Relaxed point defects in BiCuP2Se6 (P-31c)

Each is one defect in a periodic cell, named by the atoms that it adds and removes. Nearby atoms may have rearranged, and its site needn't be the most stable one. Unless it was free, the lattice is the bulk crystal's, which may come from another functional.

Bi in place of one P atom (Bi7Cu6P11Se36, charge +1, atomic moments summing to 0.8 μB), loosely relaxed in r2SCAN+rVV10:
60
Lattice="9.8091 5.6633 0 0 11.3265 0 0 0 13.3082" pbc="T T T"
Se 2.414 3.772 1.512
Se 8.649 11.51 1.518
Se 8.991 15.119 1.482
Se 5.305 5.884 1.564
Se 8.639 7.392 1.556
Se 5.689 9.531 1.61
Se 5.38 12.955 1.63
Se 2.181 7.345 1.663
Se 1.995 11.485 1.679
P 0.034 7.551 2.17
P 6.53 7.588 2.176
P 3.262 13.197 2.211
Bi 6.548 3.813 3.234
Cu 9.509 5.595 3.172
Bi 9.798 9.458 3.246
Cu 3.043 5.602 3.283
Bi 3.283 9.458 3.375
Cu 6.261 11.425 3.457
P 6.546 7.55 4.435
P 9.765 13.253 4.426
P 3.269 1.966 4.469
Se 4.168 3.925 4.943
Se 7.801 5.827 4.991
Se 0.819 9.527 5
Se 7.43 9.498 5.006
Se 7.653 13.003 4.981
Se 1.185 1.748 5.093
Se 1.189 5.864 5.054
Se 4.477 7.319 5.084
Se 4.447 11.558 5.15
Bi 0.034 3.74 7.724
Se 5.385 9.56 8.145
Se 2.352 7.545 8.169
Se 2.092 11.185 8.229
Se 8.526 15.19 8.166
Se 2.652 4.082 8.31
Se 8.266 11.525 8.344
Se 5.329 5.494 8.39
Se 8.827 6.953 8.351
Se 5.557 13.135 8.366
P 3.294 9.415 8.771
P 6.513 15.037 8.95
Bi 6.649 7.498 10.048
Cu 6.52 11.137 9.987
Bi 9.782 13.21 9.988
Bi 3.233 1.929 10.066
Cu 3.284 5.615 10.116
Cu 0.35 11.457 10.059
P 0.009 3.786 10.693
P 3.315 9.407 11.022
P 6.566 15.069 11.208
Se 1.213 5.461 11.595
Se 7.774 9.708 11.596
Se 0.783 1.956 11.741
Se 7.817 5.46 11.745
Se 4.076 7.439 11.696
Se 1.239 9.767 11.672
Se 4.625 11.066 11.654
Se 4.466 3.909 11.844
Se 7.469 13.192 11.836

Bi in place of one Se atom (Bi7Cu6P12Se35, charge +1), relaxed in r2SCAN+rVV10:
60
Lattice="9.8091 5.6633 0 0 11.3265 0 0 0 13.3082" pbc="T T T"
Se 2.4 3.771 1.474
Se 8.625 11.527 1.508
Se 5.293 5.899 1.61
Se 2.15 7.353 1.637
Se 2.033 11.486 1.595
Se 5.41 12.968 1.623
Se 8.986 15.165 1.564
Se 8.664 7.302 1.669
Se 5.753 9.535 1.694
P 0.013 7.565 2.156
P 3.269 13.187 2.154
P 6.556 7.559 2.256
Bi 6.52 3.776 3.243
Cu 2.846 5.496 3.257
Bi 3.258 9.444 3.348
Bi 9.786 9.484 3.263
Cu 9.544 5.679 3.464
Cu 6.231 11.293 3.472
P 3.244 1.937 4.413
P 9.762 13.219 4.416
P 6.506 7.561 4.514
Se 4.128 3.882 4.937
Se 1.141 1.725 5.016
Se 0.841 9.483 5.011
Se 7.647 12.963 4.983
Se 1.179 5.84 5.062
Se 7.693 5.788 5.111
Se 4.435 7.378 5.129
Se 4.414 11.542 5.135
Se 7.51 9.418 5.161
Bi 8.878 7.025 7.918
Se 8.766 11.183 8.099
Se 8.55 15.188 8.068
Se 5.249 5.419 8.249
Se 5.299 9.735 8.195
Se 2.245 4.031 8.336
Se 2.423 7.528 8.255
Se 1.95 11.205 8.373
Se 5.668 13.043 8.378
P 0.1 3.736 8.77
P 6.498 15.048 8.818
P 3.26 9.431 8.904
Bi 6.482 7.605 9.84
Cu 7.15 11.635 9.866
Bi 0.064 7.525 9.964
Cu 3.367 5.519 10.135
Cu 0.264 11.26 10.14
Bi 3.325 13.185 10.105
P 9.758 9.49 11.002
P 6.614 15.128 11.076
P 3.25 9.389 11.176
Se 7.872 5.569 11.519
Se 7.609 9.74 11.478
Se 0.766 1.921 11.734
Se 1.203 5.511 11.695
Se 1.122 9.638 11.749
Se 4.531 3.973 11.775
Se 3.98 7.431 11.801
Se 4.482 11.08 11.777
Se 7.486 13.247 11.778

Bi in place of one Se atom (Bi7Cu6P12Se35, charge -1), loosely relaxed in r2SCAN+rVV10:
60
Lattice="9.8091 5.6633 0 0 11.3265 0 0 0 13.3082" pbc="T T T"
Se 8.957 15.033 1.404
Se 5.357 5.811 1.504
Se 5.689 9.411 1.459
Se 8.65 11.47 1.489
Se 2.537 3.834 1.59
Se 2.186 7.283 1.633
Se 2.016 11.552 1.594
Se 8.71 7.282 1.653
Se 5.427 12.874 1.655
P 0.045 7.488 2.132
P 6.562 7.508 2.123
P 3.301 13.197 2.208
Bi 6.526 15.045 3.224
Bi 0.043 3.776 3.267
Bi 3.242 9.459 3.256
Cu 9.238 16.575 3.265
Cu 5.976 11.039 3.366
Cu 2.94 5.599 3.471
P 6.482 7.57 4.369
P 9.77 13.227 4.394
P 3.274 1.937 4.467
Se 0.827 9.542 4.926
Se 7.4 9.52 4.899
Se 4.245 3.833 5.018
Se 7.643 5.809 5.043
Se 4.401 7.368 5.003
Se 7.692 12.959 4.977
Se 1.204 1.845 5.141
Se 1.158 5.861 5.121
Se 4.367 11.477 5.166
Bi 8.818 7.458 7.696
Se 8.498 15.118 8.002
Se 8.78 11.328 8.169
Se 5.306 5.437 8.268
Se 5.504 9.561 8.293
Se 5.565 13.037 8.311
Se 2.274 4.138 8.388
Se 2.503 7.605 8.359
Se 1.109 11.61 8.49
P 0.128 3.888 8.802
P 6.488 14.992 8.788
P 3.365 9.59 8.915
Cu 7.012 11.578 9.819
Bi 6.639 7.51 9.946
Bi 3.106 13.089 9.923
Bi 0.129 7.703 9.958
Cu 3.463 5.724 10.196
Cu 0.317 11.312 10.7
P 6.575 15.029 11.05
P 0.006 3.877 11.063
P 3.412 9.368 11.155
Se 7.666 9.726 11.525
Se 4.47 3.86 11.665
Se 7.832 5.404 11.687
Se 1.234 5.59 11.705
Se 7.462 13.138 11.701
Se 4.533 11.125 11.777
Se 0.877 2.043 11.93
Se 4.179 7.424 11.854
Se 1.313 9.524 11.903

Cu in place of one Bi atom (Bi5Cu7P12Se36, charge -2), loosely relaxed in r2SCAN+rVV10:
60
Lattice="9.8091 5.6633 0 0 11.3265 0 0 0 13.3082" pbc="T T T"
Se 8.568 7.452 1.278
Se 5.105 13.146 1.37
Se 5.59 9.513 1.55
Se 1.912 3.672 1.628
Se 5.256 5.876 1.553
Se 9.061 14.94 1.596
Se 1.862 11.387 1.739
Se 2.085 7.057 1.92
Se 8.389 11.382 1.87
P 6.524 7.59 2.04
P 3.076 1.879 2.143
P 9.747 13.036 2.39
Cu 9.462 9.292 2.631
Bi 6.532 3.792 3.143
Cu 0.025 0.96 3.214
Bi 3.255 9.34 3.378
Cu 2.299 5.058 3.564
Cu 6.871 11.289 3.934
P 6.77 7.609 4.295
P 3.276 13.203 4.393
Se 7.994 5.792 4.703
P 9.787 13.181 4.655
Se 4.102 3.899 4.837
Se 8.04 9.335 4.793
Se 4.65 11.471 4.879
Se 4.769 7.465 5.133
Se 1.299 1.671 5.211
Se 0.95 9.41 5.162
Se 7.662 13.268 5.242
Se 0.918 5.711 5.375
Se 5.466 5.538 8.104
Se 2.205 11.113 8.055
Se 2.002 3.978 8.223
Se 8.507 11.093 8.233
Se 5.617 13.207 8.198
Se 8.662 15.276 8.249
Se 8.903 7.432 8.336
Se 5.427 9.617 8.339
Se 2.425 7.42 8.354
P 6.564 15.088 8.813
P 3.318 9.389 8.867
P 9.762 9.399 8.889
Cu 0.56 11.612 9.765
Bi 3.242 1.92 9.918
Cu 3.91 6.097 9.934
Cu 6.857 11.328 10.034
Bi 9.773 13.168 9.989
Bi 6.55 7.501 10.083
P 6.449 3.784 11.069
P 3.198 9.49 11.114
P 9.751 9.44 11.158
Se 4.294 4.091 11.517
Se 1.037 9.731 11.534
Se 0.853 1.853 11.735
Se 4.385 11.198 11.74
Se 7.26 13.159 11.7
Se 7.666 5.409 11.834
Se 1.12 5.472 11.819
Se 7.638 9.635 11.767
Se 4.063 7.608 11.867

Cu in place of one Bi atom (Bi5Cu7P12Se36, charge -1, atomic moments summing to 0.8 μB), loosely relaxed in r2SCAN+rVV10:
60
Lattice="9.8091 5.6633 0 0 11.3265 0 0 0 13.3082" pbc="T T T"
Se 8.581 7.465 1.269
Se 5.078 13.203 1.36
Se 5.283 5.889 1.542
Se 5.6 9.538 1.571
Se 9.065 14.933 1.571
Se 1.873 3.685 1.671
Se 1.858 11.398 1.76
Se 8.472 11.387 1.799
Se 2.14 7.056 1.961
P 6.526 7.607 2.035
P 3.069 1.883 2.167
P 9.79 13.059 2.389
Cu 9.467 9.292 2.71
Bi 6.558 3.806 3.139
Cu 0.035 1.052 3.233
Bi 3.251 9.356 3.415
Cu 2.328 5.069 3.57
Cu 6.858 11.286 3.714
P 6.776 7.598 4.275
P 3.292 13.204 4.399
P 9.795 13.17 4.645
Se 8.045 5.811 4.684
Se 8.035 9.362 4.744
Se 4.112 3.902 4.844
Se 4.682 11.498 4.875
Se 4.799 7.45 5.137
Se 1.309 1.65 5.22
Se 0.93 9.414 5.162
Se 7.648 13.227 5.172
Se 0.924 5.708 5.386
Se 5.449 5.533 8.102
Se 2.15 11.087 8.104
Se 2.003 3.99 8.235
Se 5.611 13.202 8.197
Se 8.896 7.441 8.328
Se 5.4 9.623 8.337
Se 8.496 11.101 8.265
Se 8.652 15.272 8.259
Se 2.406 7.416 8.367
P 6.549 15.085 8.809
P 3.299 9.38 8.886
P 9.758 9.399 8.89
Cu 0.501 11.535 9.844
Bi 3.236 1.91 9.919
Cu 3.88 6.062 9.925
Cu 6.776 11.314 10.038
Bi 9.771 13.166 10.009
Bi 6.539 7.501 10.063
P 6.446 3.773 11.065
P 3.202 9.474 11.133
P 9.746 9.431 11.155
Se 4.291 4.101 11.512
Se 1.052 9.698 11.598
Se 0.851 1.846 11.739
Se 4.401 11.191 11.728
Se 7.246 13.15 11.703
Se 7.675 5.407 11.79
Se 1.125 5.46 11.809
Se 7.633 9.617 11.759
Se 4.082 7.596 11.867

Cu in place of one P atom (Bi6Cu7P11Se36, charge -2), loosely relaxed in r2SCAN+rVV10:
60
Lattice="9.8091 5.6633 0 0 11.3265 0 0 0 13.3082" pbc="T T T"
Se 8.618 7.496 1.422
Se 2.369 3.728 1.511
Se 5.331 5.913 1.475
Se 9.054 15.09 1.479
Se 5.617 9.534 1.577
Se 8.582 11.532 1.625
Se 5.346 12.96 1.636
Se 1.987 11.439 1.713
Se 2.201 7.228 1.812
P 6.522 7.602 2.112
P 3.244 13.174 2.24
P 0.039 7.523 2.251
Cu 9.443 5.771 2.922
Bi 6.533 3.818 3.201
Bi 9.777 9.455 3.326
Bi 3.245 9.402 3.437
Cu 2.594 5.279 3.466
Cu 6.098 11.158 3.46
P 6.579 7.55 4.382
P 3.258 1.971 4.488
P 9.73 13.241 4.498
Se 4.176 3.953 4.912
Se 7.907 5.841 4.874
Se 7.418 9.481 5.033
Se 7.617 13.085 5.029
Se 1.202 1.793 5.149
Se 4.545 7.276 5.088
Se 0.873 9.436 5.127
Se 1.011 5.791 5.245
Se 4.441 11.57 5.183
Se 2.255 4.073 8.016
Se 5.675 5.596 8.04
Se 5.396 9.522 8.099
Se 2.082 11.084 8.109
Se 5.585 13.265 8.141
Se 8.726 15.11 8.197
Se 2.358 7.405 8.302
Se 9.05 7.362 8.489
Se 8.355 11.247 8.485
P 3.303 9.383 8.777
P 6.643 15.072 8.751
Cu 0.124 3.861 8.852
Cu 3.681 5.661 9.365
Bi 3.188 2.091 9.687
Bi 6.757 7.539 10.014
Cu 6.604 10.696 10.048
Cu 0.563 0.425 10.068
Bi 9.712 13.012 10.054
P 6.481 3.808 11.017
P 3.309 9.492 11.03
P 0.047 3.776 11.095
Se 4.306 4.187 11.394
Se 1.196 9.836 11.541
Se 4.612 11.224 11.457
Se 7.76 5.424 11.72
Se 4.048 7.583 11.697
Se 7.217 13.234 11.752
Se 1.013 1.914 11.922
Se 7.731 9.519 11.888
Se 1.121 5.501 11.971

Cu in place of one P atom (Bi6Cu7P11Se36, charge -1, atomic moments summing to 0.7 μB), loosely relaxed in r2SCAN+rVV10:
60
Lattice="9.8091 5.6633 0 0 11.3265 0 0 0 13.3082" pbc="T T T"
Se 8.584 7.529 1.363
Se 2.34 3.712 1.474
Se 5.33 5.869 1.48
Se 5.547 9.493 1.538
Se 9.05 15.096 1.502
Se 8.571 11.533 1.637
Se 5.338 12.972 1.627
Se 1.982 11.429 1.746
Se 2.187 7.246 1.816
P 6.499 7.59 2.091
P 3.237 13.178 2.241
P 0.027 7.529 2.264
Cu 9.449 5.867 2.881
Bi 6.547 3.819 3.225
Bi 9.765 9.441 3.317
Cu 2.579 5.253 3.367
Cu 6.081 11.163 3.356
Bi 3.246 9.393 3.478
P 6.587 7.556 4.361
P 3.261 1.991 4.486
P 9.737 13.226 4.517
Se 7.953 5.864 4.846
Se 4.165 3.981 4.886
Se 7.39 9.512 4.977
Se 4.576 7.265 5.106
Se 7.635 13.067 5.063
Se 1.223 1.83 5.196
Se 1.032 5.765 5.199
Se 0.886 9.408 5.164
Se 4.464 11.595 5.153
Se 5.6 5.565 8.104
Se 5.4 9.513 8.063
Se 2.082 11.114 8.106
Se 2.325 7.461 8.223
Se 5.591 13.244 8.18
Se 8.709 15.098 8.234
Se 2.349 4.169 8.273
Se 9.112 7.37 8.355
Se 8.34 11.238 8.537
P 3.299 9.387 8.715
P 6.614 15.068 8.785
Cu 0.113 3.884 8.855
Cu 3.521 5.866 9.696
Bi 3.241 2.073 9.784
Bi 6.848 7.5 9.875
Cu 0.503 0.335 10.011
Cu 6.537 10.687 10.036
Bi 9.679 13.061 10.099
P 6.523 3.81 11.047
P 3.309 9.431 10.956
P 0.058 3.822 11.085
Se 4.368 4.119 11.52
Se 4.094 7.46 11.535
Se 4.633 11.107 11.486
Se 1.237 9.805 11.561
Se 7.805 5.452 11.703
Se 0.971 1.911 11.848
Se 7.729 9.547 11.828
Se 7.266 13.226 11.782
Se 1.129 5.501 12.01

Cu in place of one P atom (Bi6Cu7P11Se36, charge -3, atomic moments summing to 0.8 μB), loosely relaxed in r2SCAN+rVV10:
60
Lattice="9.8091 5.6633 0 0 11.3265 0 0 0 13.3082" pbc="T T T"
Se 8.611 7.529 1.385
Se 2.359 3.728 1.507
Se 5.348 5.91 1.456
Se 9.056 15.092 1.492
Se 5.599 9.54 1.59
Se 8.611 11.536 1.599
Se 5.347 12.966 1.635
Se 2.007 11.428 1.711
Se 2.209 7.233 1.828
P 6.521 7.61 2.106
P 3.244 13.178 2.246
P 0.045 7.525 2.263
Cu 9.47 5.82 2.868
Bi 6.531 3.821 3.207
Bi 9.772 9.455 3.33
Cu 2.58 5.265 3.458
Bi 3.242 9.394 3.467
Cu 6.089 11.163 3.461
P 6.589 7.546 4.377
P 3.251 1.972 4.494
P 9.728 13.221 4.512
Se 7.941 5.845 4.845
Se 4.174 3.955 4.918
Se 7.409 9.481 5.042
Se 7.608 13.062 5.023
Se 1.192 1.778 5.143
Se 4.564 7.254 5.095
Se 0.874 9.404 5.17
Se 4.434 11.572 5.193
Se 1.013 5.774 5.266
Se 2.248 4.015 7.982
Se 5.668 5.57 8.024
Se 5.374 9.549 8.132
Se 2.054 11.093 8.151
Se 5.572 13.246 8.174
Se 8.705 15.087 8.173
Se 2.383 7.39 8.349
Se 9.008 7.362 8.407
Se 8.349 11.26 8.437
P 6.631 15.059 8.75
Cu 0.082 3.862 8.788
P 3.287 9.387 8.825
Cu 3.656 5.552 9.327
Bi 3.168 2.092 9.723
Cu 0.548 0.47 10.042
Bi 6.783 7.559 9.986
Bi 9.716 12.999 10.04
Cu 6.597 10.7 10.052
P 0.085 3.796 11.042
P 6.492 3.816 11.018
P 3.301 9.51 11.085
Se 4.33 4.209 11.421
Se 4.594 11.254 11.501
Se 1.178 9.818 11.566
Se 7.797 5.423 11.693
Se 4.087 7.629 11.762
Se 7.226 13.242 11.764
Se 1.007 1.927 11.932
Se 7.755 9.531 11.864
Se 1.161 5.525 11.953

Cu in place of one Se atom (Bi6Cu7P12Se35, charge +1), loosely relaxed in r2SCAN+rVV10:
60
Lattice="9.8091 5.6633 0 0 11.3265 0 0 0 13.3082" pbc="T T T"
Se 8.568 7.453 1.414
Se 2.378 3.697 1.451
Se 5.58 9.502 1.535
Se 8.591 11.544 1.546
Se 9.061 15.114 1.534
Se 5.24 5.864 1.587
Se 1.949 11.429 1.714
Se 5.367 12.926 1.669
Se 2.192 7.224 1.762
P 6.471 7.573 2.11
P 0.035 7.537 2.201
P 3.242 13.156 2.211
Cu 0.007 0.715 3.212
Bi 9.735 9.501 3.234
Bi 6.588 15.117 3.242
Cu 2.681 5.289 3.36
Bi 3.224 9.383 3.421
Cu 6.009 11.081 3.405
P 6.575 7.562 4.376
P 3.246 1.948 4.468
P 9.767 13.224 4.458
Se 4.146 3.925 4.905
Se 7.925 5.873 4.86
Se 7.405 9.52 4.966
Se 1.152 1.795 5.124
Se 1.068 5.77 5.134
Se 4.552 7.307 5.11
Se 0.888 9.408 5.128
Se 7.678 13.078 5.055
Se 4.422 11.55 5.166
Se 5.535 5.611 7.981
Se 2.081 11.139 8.029
Se 1.97 3.957 8.148
Se 5.965 13.339 8.16
Se 5.343 9.71 8.285
Se 8.46 10.946 8.265
Se 2.403 7.427 8.352
Se 8.916 15.756 8.516
P 6.713 3.955 8.838
P 9.713 9.131 8.759
P 3.233 9.441 8.828
Cu 9.473 6.855 8.981
Bi 3.362 1.942 9.676
Cu 4.027 6.139 9.772
Bi 6.598 7.614 9.923
Bi 0.018 7.353 9.998
Cu 6.823 11.364 10.146
Cu 9.545 16.589 10.837
P 9.76 9.357 10.974
P 6.422 3.837 11.071
P 3.276 9.526 11.078
Se 0.928 1.681 11.405
Se 4.247 4.131 11.372
Se 1.162 5.381 11.682
Se 4.339 7.67 11.71
Se 4.447 11.265 11.652
Se 7.726 9.567 11.773
Se 7.29 13.26 11.755
Se 1.212 9.327 11.878
Se 7.44 5.571 11.976

Cu in place of one Se atom (Bi6Cu7P12Se35, charge -3), loosely relaxed in r2SCAN+rVV10:
60
Lattice="9.8091 5.6633 0 0 11.3265 0 0 0 13.3082" pbc="T T T"
Se 2.55 3.829 1.501
Se 2.121 7.423 1.481
Se 5.741 9.412 1.545
Se 2.176 11.566 1.471
Se 8.622 11.582 1.481
Se 8.972 15.2 1.628
Se 5.318 5.813 1.724
Se 8.71 7.239 1.74
Se 5.543 12.933 1.818
P 0.018 7.581 2.162
P 3.372 13.225 2.198
P 6.58 7.511 2.282
Bi 0.039 3.841 3.217
Cu 2.922 5.651 3.181
Bi 3.255 9.458 3.254
Cu 5.936 11.011 3.537
Bi 6.598 15.114 3.458
Cu 9.345 5.516 3.66
P 3.213 1.942 4.446
P 0.011 7.556 4.422
P 6.535 7.633 4.54
Se 1.099 1.765 4.983
Se 1.291 5.849 5.01
Se 0.911 9.479 5.047
Se 7.469 9.605 4.97
Se 4.154 3.813 5.088
Se 4.442 7.467 5.11
Se 7.773 12.943 5.078
Se 4.27 11.473 5.221
Se 7.688 5.947 5.376
Se 8.536 15.067 8.018
Se 5.498 9.571 8.15
Se 5.272 5.322 8.176
Se 8.839 11.335 8.195
Se 0.962 11.656 8.169
Se 5.593 12.94 8.271
Se 2.226 4.094 8.379
Cu 8.973 7.428 8.392
Se 2.572 7.523 8.445
P 0.035 3.745 8.708
P 6.493 14.913 8.729
P 3.41 9.54 8.953
Bi 6.692 7.489 9.584
Bi 2.931 12.978 9.6
Cu 6.982 11.523 9.83
Bi 0.139 7.666 10
Cu 3.611 5.8 10.131
Cu 0.17 11.325 10.403
P 9.758 9.511 10.962
P 6.541 15.019 10.995
P 3.49 9.339 11.19
Se 7.607 9.631 11.449
Se 4.438 3.813 11.564
Se 7.778 5.421 11.583
Se 1.185 5.524 11.685
Se 4.622 11.096 11.749
Se 7.46 13.158 11.705
Se 0.848 2.002 11.771
Se 1.319 9.684 11.763
Se 4.094 7.402 12

Cu in place of one Se atom (Bi6Cu7P12Se35, charge -2, atomic moments summing to 0.7 μB), loosely relaxed in r2SCAN+rVV10:
60
Lattice="9.8091 5.6633 0 0 11.3265 0 0 0 13.3082" pbc="T T T"
Se 2.505 3.782 1.473
Se 2.106 7.399 1.53
Se 5.694 9.427 1.549
Se 2.172 11.528 1.487
Se 8.606 11.578 1.482
Se 8.966 15.198 1.626
Se 5.295 5.818 1.696
Se 8.67 7.265 1.681
Se 5.519 12.955 1.786
P 0.002 7.577 2.17
P 3.351 13.204 2.19
P 6.553 7.518 2.251
Cu 2.842 5.58 3.148
Bi 0.003 3.832 3.207
Bi 3.234 9.449 3.298
Bi 6.571 15.098 3.435
Cu 5.923 10.965 3.464
Cu 9.38 5.547 3.559
P 3.198 1.93 4.439
P 0.001 7.55 4.431
P 6.527 7.628 4.511
Se 1.081 1.737 4.962
Se 4.121 3.823 5.044
Se 1.257 5.825 5.017
Se 7.457 9.59 4.971
Se 4.451 7.454 5.127
Se 0.89 9.466 5.069
Se 7.753 12.954 5.077
Se 4.295 11.484 5.196
Se 7.714 5.938 5.279
Se 5.409 5.369 8.095
Se 8.586 15.013 8.052
Se 8.692 11.283 8.242
Se 1.087 11.642 8.219
Se 5.543 13.025 8.24
Se 2.097 4.1 8.262
Se 5.548 9.525 8.266
Se 2.631 7.396 8.511
Cu 9.117 7.358 8.545
P 6.542 14.921 8.736
P 9.774 9.425 8.777
P 3.391 9.491 8.871
Bi 2.962 1.805 9.682
Bi 6.771 7.47 9.758
Cu 6.795 11.419 9.849
Cu 4.1 6.089 10.045
Bi 0.156 7.55 10.015
Cu 0.098 11.307 10.371
P 9.763 9.512 11.036
P 6.539 15.024 11.002
P 3.449 9.427 11.111
Se 4.437 3.989 11.516
Se 7.631 9.629 11.583
Se 7.823 5.37 11.668
Se 1.291 9.646 11.711
Se 4.562 11.209 11.653
Se 7.379 13.119 11.664
Se 0.841 1.977 11.795
Se 1.207 5.487 11.759
Se 4.193 7.555 11.99

P in place of one Bi atom (Bi5Cu6P13Se36, charge -2), loosely relaxed in r2SCAN+rVV10:
60
Lattice="9.8091 5.6633 0 0 11.3265 0 0 0 13.3082" pbc="T T T"
Se 2.222 3.766 1.361
Se 2.241 11.516 1.358
Se 5.424 13.243 1.373
Se 5.165 5.822 1.638
Se 5.421 9.419 1.642
Se 2.045 7.416 1.746
Se 8.497 7.435 1.731
Se 8.402 10.988 1.792
P 3.283 1.977 2
P 9.653 13.489 2.1
P 6.357 7.541 2.222
Se 9.248 15.745 2.16
P 9.219 9.389 3.018
Cu 6.575 12.026 3.128
Cu 2.507 5.26 3.197
Bi 6.602 3.865 3.263
Bi 3.132 9.47 3.368
P 3.279 1.923 4.278
Cu 0.141 10.991 4.309
P 9.753 13.118 4.35
P 6.477 7.529 4.469
Se 4.058 3.919 4.831
Se 4.666 11.604 4.793
Se 0.866 5.56 4.893
Se 7.619 9.356 4.897
Se 1.256 1.697 5.025
Se 7.655 13.121 5.078
Se 7.617 5.79 5.216
Se 4.429 7.486 5.19
Se 1.009 9.085 5.439
Se 2.223 11.068 8.049
Se 2.064 3.915 8.124
Se 5.35 5.439 8.234
Se 5.447 9.56 8.25
Se 8.617 11.089 8.159
Se 8.639 15.29 8.231
Se 8.952 7.403 8.312
Se 5.701 13.127 8.285
Se 2.47 7.359 8.378
P 0.025 3.707 8.82
P 3.358 9.338 8.832
P 6.576 15.059 8.88
Cu 0.639 11.587 9.835
Bi 3.277 1.892 9.915
Cu 6.963 11.429 9.944
Bi 0.016 7.522 9.951
Bi 6.581 7.475 10.029
Cu 3.815 5.969 10.115
P 0 3.776 11.083
P 3.286 9.462 11.087
P 6.517 15.081 11.143
Se 1.126 9.708 11.552
Se 4.522 11.166 11.639
Se 0.873 1.866 11.748
Se 4.371 3.967 11.653
Se 1.21 5.481 11.7
Se 7.689 9.639 11.652
Se 7.706 5.427 11.838
Se 7.408 13.167 11.774
Se 4.158 7.6 11.881

P in place of one Bi atom (Bi5Cu6P13Se36, charge -1, atomic moments summing to 0.6 μB), loosely relaxed in r2SCAN+rVV10:
60
Lattice="9.8091 5.6633 0 0 11.3265 0 0 0 13.3082" pbc="T T T"
Se 2.166 3.726 1.328
Se 2.219 11.46 1.38
Se 5.379 13.26 1.368
Se 5.294 5.862 1.546
Se 5.488 9.446 1.583
Se 8.593 7.559 1.701
Se 2.094 7.292 1.826
Se 8.374 11.133 1.891
P 3.236 1.95 1.986
Se 9.205 15.527 2.007
P 6.445 7.583 2.175
P 9.745 13.346 2.243
P 9.272 9.438 3.146
Cu 2.417 5.164 3.212
Cu 6.53 12.147 3.195
Bi 6.521 3.874 3.259
Bi 3.208 9.467 3.355
Cu 0.075 10.952 4.109
P 3.23 1.914 4.25
P 6.521 7.527 4.421
P 9.763 13.13 4.492
Se 4 3.937 4.781
Se 4.648 11.614 4.784
Se 7.623 9.386 4.898
Se 1.211 1.63 4.985
Se 0.824 5.539 4.981
Se 7.677 5.791 5.142
Se 4.492 7.458 5.163
Se 7.656 13.198 5.158
Se 1.039 9.156 5.407
Se 2.198 11.078 8.083
Se 2.062 3.929 8.152
Se 5.397 5.455 8.199
Se 5.432 9.577 8.248
Se 8.598 11.107 8.194
Se 8.946 7.432 8.294
Se 5.698 13.143 8.298
Se 8.674 15.303 8.268
Se 2.458 7.37 8.37
P 0.014 3.723 8.833
P 3.345 9.349 8.841
P 6.596 15.066 8.882
Cu 0.561 11.525 9.838
Bi 3.271 1.897 9.932
Cu 3.835 5.973 10.036
Bi 0.024 7.511 9.979
Bi 6.587 7.488 10.025
Cu 6.896 11.384 9.953
P 6.519 3.77 11.144
P 9.805 9.428 11.097
P 3.285 9.463 11.097
Se 4.364 4.011 11.619
Se 1.135 9.689 11.59
Se 4.525 11.169 11.646
Se 0.855 1.836 11.728
Se 1.211 5.461 11.724
Se 7.69 9.644 11.678
Se 7.736 5.438 11.807
Se 7.39 13.175 11.774
Se 4.153 7.589 11.856

P in place of one Cu atom (Bi6Cu5P13Se36, charge +2), loosely relaxed in r2SCAN+rVV10:
60
Lattice="9.8091 5.6633 0 0 11.3265 0 0 0 13.3082" pbc="T T T"
Se 2.375 3.752 1.465
Se 5.36 5.822 1.505
Se 5.701 9.429 1.47
Se 8.587 11.653 1.528
Se 8.71 7.382 1.577
Se 2.073 11.433 1.584
Se 8.943 15.212 1.603
Se 2.169 7.288 1.701
Se 5.38 12.938 1.703
P 3.249 1.885 2.212
P 6.538 7.499 2.159
P 0.054 7.599 2.245
Bi 6.452 3.749 3.344
P 9.768 5.73 3.282
Bi 9.744 9.62 3.277
Cu 2.618 5.261 3.362
Bi 3.348 9.344 3.379
Cu 5.857 10.941 3.371
P 3.214 1.908 4.446
P 6.561 7.601 4.409
P 9.729 13.288 4.487
Se 4.076 3.868 4.998
Se 7.822 5.846 5.02
Se 7.363 9.577 4.981
Se 1.073 1.8 5.057
Se 4.527 7.275 5.1
Se 0.907 9.52 5.078
Se 7.68 13.092 5.143
Se 1.112 5.885 5.171
Se 4.36 11.526 5.204
Se 2.073 3.885 8.132
Se 5.397 5.467 8.165
Se 5.34 9.648 8.215
Se 8.63 11.144 8.183
Se 8.667 15.28 8.232
Se 2.431 7.438 8.338
Se 8.897 7.472 8.266
Se 2.04 11.114 8.253
Se 5.701 13.102 8.342
P 0.012 3.728 8.806
P 6.586 15.062 8.846
P 3.289 9.405 8.885
Cu 3.784 5.945 9.955
Bi 0.028 7.513 9.991
Bi 6.542 7.578 9.964
Cu 0.279 11.331 9.957
Cu 7.063 11.603 10.021
Bi 3.277 13.208 9.975
P 0.008 3.772 11.069
P 6.545 3.817 11.104
P 3.269 9.45 11.15
Se 4.404 4.046 11.604
Se 7.691 9.689 11.634
Se 0.817 1.829 11.703
Se 1.277 5.445 11.661
Se 7.798 5.516 11.66
Se 1.143 9.627 11.703
Se 4.484 11.163 11.739
Se 4.157 7.552 11.817
Se 7.416 13.25 11.821
